Relaxed structures from a DFT study of Al(N(CH3)2) adsorbed on Al-terminated Al3Ti(110)

They can include metastable forms and reference structures, such as a clean host or a free molecule. Learned potentials proposed many of the starting structures, and made any amorphous part.

A slab (Al67C2H6NTi18), relaxed in rev-vdW-DF2 with the first 48 atoms held:
94
Lattice="10.842 0 0 -2.7105 12.9145 0 0 0 25" pbc="T T F"
Al 1.355 2.152 6
Al 4.066 2.152 6
Al 6.776 2.152 6
Al 9.487 2.152 6
Al -1.355 6.457 6
Al 1.355 6.457 6
Al 4.066 6.457 6
Al 6.776 6.457 6
Al -1.355 10.762 6
Al 1.355 10.762 6
Al 4.066 10.762 6
Al 6.776 10.762 6
Al 0 0 7.355
Ti 2.711 0 7.355
Al 5.421 0 7.355
Ti 8.132 0 7.355
Ti 0 4.305 7.355
Al 2.71 4.305 7.355
Ti 5.421 4.305 7.355
Al 8.132 4.305 7.355
Al 0 8.61 7.355
Ti 2.711 8.61 7.355
Al 5.421 8.61 7.355
Ti 8.131 8.61 7.355
Al 1.355 2.152 8.71
Al 4.066 2.152 8.71
Al 6.776 2.152 8.71
Al 9.487 2.152 8.71
Al -1.355 6.457 8.71
Al 1.355 6.457 8.71
Al 4.066 6.457 8.71
Al 6.776 6.457 8.71
Al -1.355 10.762 8.71
Al 1.355 10.762 8.71
Al 4.066 10.762 8.71
Al 6.776 10.762 8.71
Ti 0 0 10.066
Al 2.711 0 10.066
Ti 5.421 0 10.066
Al 8.132 0 10.066
Al 0 4.305 10.066
Ti 2.71 4.305 10.066
Al 5.421 4.305 10.066
Ti 8.132 4.305 10.066
Ti 0 8.61 10.066
Al 2.711 8.61 10.066
Ti 5.421 8.61 10.066
Al 8.131 8.61 10.066
Al 1.35 2.152 11.407
Al 4.062 2.152 11.411
Al 6.771 2.156 11.409
Al 9.482 2.156 11.407
Al 6.777 6.448 11.431
Al -1.349 6.455 11.374
Al 1.358 6.452 11.404
Al 4.066 6.454 11.377
Al -1.348 10.775 11.396
Al 1.361 10.771 11.41
Al 4.068 10.761 11.4
Al 6.781 10.757 11.443
Ti 8.162 8.586 12.721
Ti 2.709 0.007 12.79
Ti 8.124 0.015 12.784
Ti -0.01 4.31 12.782
Ti 5.403 4.315 12.789
Ti 2.722 8.611 12.782
Al 2.689 4.283 12.948
Al 0.033 8.633 12.883
Al 5.432 8.576 12.937
Al 0 0.001 12.972
Al 5.418 0.011 12.971
Al 8.12 4.335 12.997
Al 4.004 6.431 13.997
Al -1.338 6.488 13.984
Al -1.333 10.789 14.048
Al 1.34 2.155 14.063
Al 4.058 2.161 14.067
Al 6.765 2.171 14.065
Al 9.479 2.155 14.058
Al 1.337 6.47 14.052
Al 1.356 10.759 14.066
Al 4.051 10.752 14.053
Al 6.723 10.876 14.141
Al 6.683 6.374 14.235
Al 7.738 8.621 15.232
N 6.867 7.169 16.186
H 5 8.188 16.235
H 8.639 6.059 16.598
C 5.595 7.505 16.86
H 5 6.592 17.045
C 7.672 6.299 17.069
H 7.142 5.35 17.258
H 5.788 7.995 17.831
H 7.868 6.791 18.037

A slab (Al67C2H6NTi18), relaxed in rev-vdW-DF2 with the first 48 atoms held:
94
Lattice="10.842 0 0 -2.7105 12.9145 0 0 0 25" pbc="T T F"
Al 1.355 2.152 6
Al 4.066 2.152 6
Al 6.776 2.152 6
Al 9.487 2.152 6
Al -1.355 6.457 6
Al 1.355 6.457 6
Al 4.066 6.457 6
Al 6.776 6.457 6
Al -1.355 10.762 6
Al 1.355 10.762 6
Al 4.066 10.762 6
Al 6.776 10.762 6
Al 0 0 7.355
Ti 2.711 0 7.355
Al 5.421 0 7.355
Ti 8.132 0 7.355
Ti 0 4.305 7.355
Al 2.71 4.305 7.355
Ti 5.421 4.305 7.355
Al 8.132 4.305 7.355
Al 0 8.61 7.355
Ti 2.711 8.61 7.355
Al 5.421 8.61 7.355
Ti 8.131 8.61 7.355
Al 1.355 2.152 8.71
Al 4.066 2.152 8.71
Al 6.776 2.152 8.71
Al 9.487 2.152 8.71
Al -1.355 6.457 8.71
Al 1.355 6.457 8.71
Al 4.066 6.457 8.71
Al 6.776 6.457 8.71
Al -1.355 10.762 8.71
Al 1.355 10.762 8.71
Al 4.066 10.762 8.71
Al 6.776 10.762 8.71
Ti 0 0 10.066
Al 2.711 0 10.066
Ti 5.421 0 10.066
Al 8.132 0 10.066
Al 0 4.305 10.066
Ti 2.71 4.305 10.066
Al 5.421 4.305 10.066
Ti 8.132 4.305 10.066
Ti 0 8.61 10.066
Al 2.711 8.61 10.066
Ti 5.421 8.61 10.066
Al 8.131 8.61 10.066
Al 6.769 2.142 11.443
Al 9.487 2.148 11.407
Al 1.349 2.151 11.405
Al 4.056 2.162 11.415
Al -1.344 6.465 11.417
Al 1.363 6.464 11.417
Al 4.071 6.458 11.407
Al 6.783 6.457 11.409
Al 1.343 10.741 11.442
Al 4.073 10.749 11.368
Al -1.366 10.778 11.4
Al 6.777 10.766 11.399
Al 2.663 12.867 12.643
Ti 2.702 0.012 12.781
Ti 0.015 4.312 12.78
Ti 5.43 4.316 12.78
Ti 2.728 8.624 12.791
Ti 8.151 8.617 12.782
Ti 8.094 0 12.879
Al 5.451 8.57 12.934
Al 10.831 0.013 12.972
Al 2.722 4.333 12.968
Al 8.151 4.358 12.958
Al 0.024 8.62 13.019
Al 1.376 2.175 14.049
Al 4.115 10.687 13.97
Al 6.818 10.733 14.044
Al -1.331 10.774 14.037
Al 4.103 2.165 14.089
Al 9.516 2.201 14.055
Al -1.334 6.463 14.075
Al 1.369 6.472 14.078
Al 4.078 6.463 14.068
Al 6.796 6.468 14.073
Al 6.791 2.269 14.155
Al 1.391 10.814 14.27
Al 5.73 0.052 15.151
H 2.862 0.04 16.143
N 1.849 11.671 16.109
H 3.395 10.271 16.565
C 0.701 12.284 16.818
C 2.544 10.767 17.056
H 0.008 11.497 17.166
H 1.852 9.982 17.407
H 1.043 12.859 17.696
H 2.917 11.323 17.933

A slab (Al67C2H6NTi18), relaxed in rev-vdW-DF2 with the first 48 atoms held:
94
Lattice="10.842 0 0 -2.7105 12.9145 0 0 0 25" pbc="T T F"
Al 1.355 2.152 6
Al 4.066 2.152 6
Al 6.776 2.152 6
Al 9.487 2.152 6
Al -1.355 6.457 6
Al 1.355 6.457 6
Al 4.066 6.457 6
Al 6.776 6.457 6
Al -1.355 10.762 6
Al 1.355 10.762 6
Al 4.066 10.762 6
Al 6.776 10.762 6
Al 0 0 7.355
Ti 2.711 0 7.355
Al 5.421 0 7.355
Ti 8.132 0 7.355
Ti 0 4.305 7.355
Al 2.71 4.305 7.355
Ti 5.421 4.305 7.355
Al 8.132 4.305 7.355
Al 0 8.61 7.355
Ti 2.711 8.61 7.355
Al 5.421 8.61 7.355
Ti 8.131 8.61 7.355
Al 1.355 2.152 8.71
Al 4.066 2.152 8.71
Al 6.776 2.152 8.71
Al 9.487 2.152 8.71
Al -1.355 6.457 8.71
Al 1.355 6.457 8.71
Al 4.066 6.457 8.71
Al 6.776 6.457 8.71
Al -1.355 10.762 8.71
Al 1.355 10.762 8.71
Al 4.066 10.762 8.71
Al 6.776 10.762 8.71
Ti 0 0 10.066
Al 2.711 0 10.066
Ti 5.421 0 10.066
Al 8.132 0 10.066
Al 0 4.305 10.066
Ti 2.71 4.305 10.066
Al 5.421 4.305 10.066
Ti 8.132 4.305 10.066
Ti 0 8.61 10.066
Al 2.711 8.61 10.066
Ti 5.421 8.61 10.066
Al 8.131 8.61 10.066
Al 4.067 2.148 11.405
Al 6.774 2.149 11.402
Al 1.356 2.151 11.409
Al 9.486 2.151 11.408
Al -1.356 6.459 11.409
Al 1.356 6.459 11.408
Al 4.068 6.46 11.402
Al 6.775 6.461 11.405
Al -1.355 10.762 11.408
Al 1.354 10.761 11.406
Al 4.066 10.762 11.407
Al 6.777 10.763 11.406
Ti 0 4.305 12.79
Ti 5.421 4.305 12.774
Ti 2.71 8.613 12.786
Ti 8.134 8.615 12.785
Ti -0.002 12.909 12.785
Ti 5.422 12.911 12.786
Al 2.694 4.304 12.913
Al 8.148 4.306 12.913
Al 0.001 8.613 12.967
Al 5.421 8.614 12.965
Al 2.711 12.91 12.965
Al 8.131 12.911 12.967
Al 4.022 2.104 14.042
Al 6.817 2.108 14.04
Al 4.025 6.502 14.039
Al 6.82 6.505 14.041
Al 1.345 2.159 14.065
Al 9.498 2.161 14.063
Al 1.345 6.448 14.063
Al -1.344 6.451 14.065
Al -1.355 10.762 14.062
Al 1.358 10.763 14.06
Al 4.066 10.762 14.061
Al 6.773 10.761 14.06
Al 5.421 4.305 15.334
N 5.422 4.314 17.126
H 5.38 2.209 17.31
H 5.465 6.422 17.283
C 5.397 3.111 17.941
C 5.446 5.528 17.926
H 6.289 3.048 18.595
H 4.503 3.083 18.594
H 4.554 5.599 18.578
H 6.34 5.563 18.578

A slab (Al67C2H6NTi18), relaxed in rev-vdW-DF2 with the first 48 atoms held:
94
Lattice="10.842 0 0 -2.7105 12.9145 0 0 0 25" pbc="T T F"
Al 1.355 2.152 6
Al 4.066 2.152 6
Al 6.776 2.152 6
Al 9.487 2.152 6
Al -1.355 6.457 6
Al 1.355 6.457 6
Al 4.066 6.457 6
Al 6.776 6.457 6
Al -1.355 10.762 6
Al 1.355 10.762 6
Al 4.066 10.762 6
Al 6.776 10.762 6
Al 0 0 7.355
Ti 2.711 0 7.355
Al 5.421 0 7.355
Ti 8.132 0 7.355
Ti 0 4.305 7.355
Al 2.71 4.305 7.355
Ti 5.421 4.305 7.355
Al 8.132 4.305 7.355
Al 0 8.61 7.355
Ti 2.711 8.61 7.355
Al 5.421 8.61 7.355
Ti 8.131 8.61 7.355
Al 1.355 2.152 8.71
Al 4.066 2.152 8.71
Al 6.776 2.152 8.71
Al 9.487 2.152 8.71
Al -1.355 6.457 8.71
Al 1.355 6.457 8.71
Al 4.066 6.457 8.71
Al 6.776 6.457 8.71
Al -1.355 10.762 8.71
Al 1.355 10.762 8.71
Al 4.066 10.762 8.71
Al 6.776 10.762 8.71
Ti 0 0 10.066
Al 2.711 0 10.066
Ti 5.421 0 10.066
Al 8.132 0 10.066
Al 0 4.305 10.066
Ti 2.71 4.305 10.066
Al 5.421 4.305 10.066
Ti 8.132 4.305 10.066
Ti 0 8.61 10.066
Al 2.711 8.61 10.066
Ti 5.421 8.61 10.066
Al 8.131 8.61 10.066
Al 4.067 2.148 11.405
Al 6.775 2.149 11.402
Al 1.357 2.151 11.409
Al 9.487 2.151 11.408
Al -1.356 6.459 11.409
Al 1.356 6.459 11.408
Al 4.068 6.46 11.402
Al 6.775 6.461 11.405
Al -1.355 10.762 11.408
Al 1.354 10.761 11.406
Al 4.066 10.762 11.407
Al 6.777 10.763 11.406
Ti 0 4.305 12.79
Ti 5.421 4.305 12.774
Ti 2.71 8.613 12.786
Ti 8.134 8.615 12.785
Ti -0.002 12.909 12.785
Ti 5.423 12.911 12.786
Al 2.694 4.304 12.913
Al 8.149 4.306 12.913
Al 0.001 8.613 12.967
Al 5.421 8.614 12.965
Al 2.711 12.91 12.965
Al 8.131 12.912 12.967
Al 4.023 2.105 14.042
Al 6.818 2.107 14.038
Al 4.026 6.5 14.04
Al 6.821 6.507 14.041
Al 1.345 2.159 14.065
Al 9.498 2.161 14.063
Al 1.345 6.448 14.063
Al -1.344 6.451 14.065
Al -1.355 10.762 14.062
Al 1.359 10.763 14.06
Al 4.066 10.762 14.061
Al 6.774 10.761 14.06
Al 5.433 4.304 15.334
N 5.45 4.303 17.126
H 5.434 2.196 17.294
H 5.47 6.409 17.298
C 5.451 3.093 17.932
C 5.472 5.511 17.935
H 6.353 3.035 18.572
H 4.567 3.051 18.598
H 4.589 5.566 18.6
H 6.375 5.551 18.575

A slab (Al67C2H6NTi18), relaxed in rev-vdW-DF2 with the first 48 atoms held:
94
Lattice="10.842 0 0 -2.7105 12.9145 0 0 0 25" pbc="T T F"
Al 1.355 2.152 6
Al 4.066 2.152 6
Al 6.776 2.152 6
Al 9.487 2.152 6
Al -1.355 6.457 6
Al 1.355 6.457 6
Al 4.066 6.457 6
Al 6.776 6.457 6
Al -1.355 10.762 6
Al 1.355 10.762 6
Al 4.066 10.762 6
Al 6.776 10.762 6
Al 0 0 7.355
Ti 2.711 0 7.355
Al 5.421 0 7.355
Ti 8.132 0 7.355
Ti 0 4.305 7.355
Al 2.71 4.305 7.355
Ti 5.421 4.305 7.355
Al 8.132 4.305 7.355
Al 0 8.61 7.355
Ti 2.711 8.61 7.355
Al 5.421 8.61 7.355
Ti 8.131 8.61 7.355
Al 1.355 2.152 8.71
Al 4.066 2.152 8.71
Al 6.776 2.152 8.71
Al 9.487 2.152 8.71
Al -1.355 6.457 8.71
Al 1.355 6.457 8.71
Al 4.066 6.457 8.71
Al 6.776 6.457 8.71
Al -1.355 10.762 8.71
Al 1.355 10.762 8.71
Al 4.066 10.762 8.71
Al 6.776 10.762 8.71
Ti 0 0 10.066
Al 2.711 0 10.066
Ti 5.421 0 10.066
Al 8.132 0 10.066
Al 0 4.305 10.066
Ti 2.71 4.305 10.066
Al 5.421 4.305 10.066
Ti 8.132 4.305 10.066
Ti 0 8.61 10.066
Al 2.711 8.61 10.066
Ti 5.421 8.61 10.066
Al 8.131 8.61 10.066
Al 9.483 2.149 11.442
Al 1.352 2.151 11.402
Al 4.06 2.16 11.409
Al 6.769 2.165 11.393
Al -1.35 6.458 11.405
Al 1.362 6.456 11.407
Al 4.07 6.458 11.409
Al 6.782 6.462 11.411
Al -1.353 10.76 11.376
Al 1.354 10.757 11.406
Al 4.061 10.759 11.377
Al 6.776 10.752 11.428
Ti 5.393 12.891 12.724
Ti 2.703 0.001 12.782
Ti 0.012 4.315 12.785
Ti 5.426 4.315 12.79
Ti 2.724 8.612 12.782
Ti 8.153 8.621 12.788
Al 5.391 0.02 12.884
Al 0.023 8.592 12.948
Al 8.124 12.881 12.94
Al 2.719 4.314 12.969
Al 8.135 4.309 12.976
Al 5.437 8.634 12.995
Al 6.761 2.178 14.044
Al -1.286 10.739 13.994
Al 4.053 10.789 13.986
Al 1.377 2.142 14.054
Al 4.071 2.148 14.063
Al 9.547 2.268 14.137
Al -1.348 6.465 14.058
Al 1.373 6.466 14.064
Al 4.084 6.463 14.063
Al 6.795 6.47 14.066
Al 1.38 10.772 14.056
Al 6.876 10.671 14.232
Al 8.543 0.002 15.227
N 6.699 11.468 16.186
H -2.27 12.477 16.226
H 4.925 10.362 16.602
C 7.975 11.8 16.855
H -2.276 10.886 17.04
C 5.893 10.603 17.071
H 6.423 9.654 17.264
H 7.787 12.293 17.825
H 5.697 11.098 18.038
